Relaxed crystal structures

Cd3Sb2S (P-6m2), relaxed in rev-vdW-DF2:
{"group": "P-6m2", "cell": {"a": 4.69, "c": 9.625}, "sites": [["S", "1a", 0, 0, 0], ["Cd", "1c", "1/3", "2/3", 0], ["Cd", "2g", 0, 0, 0.2902], ["Sb", "2h", "1/3", "2/3", 0.3525]]}

In2Sb2S (R-3m), relaxed in rev-vdW-DF2:
{"group": "R-3m", "cell": {"a": 4.762, "c": 28.034}, "sites": [["S", "3a", 0, 0, 0], ["In", "6c", 0, 0, 0.0855], ["Sb", "6c", 0, 0, 0.4492]]}

Ga2Sb2S (R-3m), relaxed in rev-vdW-DF2:
{"group": "R-3m", "cell": {"a": 4.465, "c": 26.663}, "sites": [["S", "3a", 0, 0, 0], ["Ga", "6c", 0, 0, 0.0831], ["Sb", "6c", 0, 0, 0.4466]]}

Ga2Sb2S (P-6m2), relaxed in rev-vdW-DF2:
{"group": "P-6m2", "cell": {"a": 4.449, "c": 8.924}, "sites": [["S", "1a", 0, 0, 0], ["Ga", "2g", 0, 0, 0.2483], ["Sb", "2h", "1/3", "2/3", 0.339]]}

PtSbS (P213), relaxed in rev-vdW-DF2:
{"group": "P2_13", "cell": {"a": 6.248}, "sites": [["Pt", "4a", 0.9894, 0.9894, 0.9894], ["Sb", "4a", 0.6243, 0.6243, 0.6243], ["S", "4a", 0.3874, 0.3874, 0.3874]]}

HgSb2S (R3m), relaxed in rev-vdW-DF2:
{"group": "R3m", "cell": {"a": 4.185, "c": 23.827}, "sites": [["Hg", "3a", 0, 0, 0], ["S", "3a", 0, 0, 0.3715], ["Sb", "3a", 0, 0, 0.1455], ["Sb", "3a", 0, 0, 0.8788]]}

LaSbS (P4/nmm), relaxed in rev-vdW-DF2:
{"group": "P4/nmm", "origin": 2, "cell": {"a": 4.179, "c": 8.994}, "sites": [["Sb", "2a", 0.75, 0.25, 0], ["La", "2c", 0.25, 0.25, 0.3075], ["S", "2c", 0.25, 0.25, 0.63]]}

Mg3Sb2S (P-6m2), relaxed in rev-vdW-DF2:
{"group": "P-6m2", "cell": {"a": 4.667, "c": 9.163}, "sites": [["S", "1a", 0, 0, 0], ["Mg", "1c", "1/3", "2/3", 0], ["Mg", "2g", 0, 0, 0.2806], ["Sb", "2h", "1/3", "2/3", 0.3446]]}
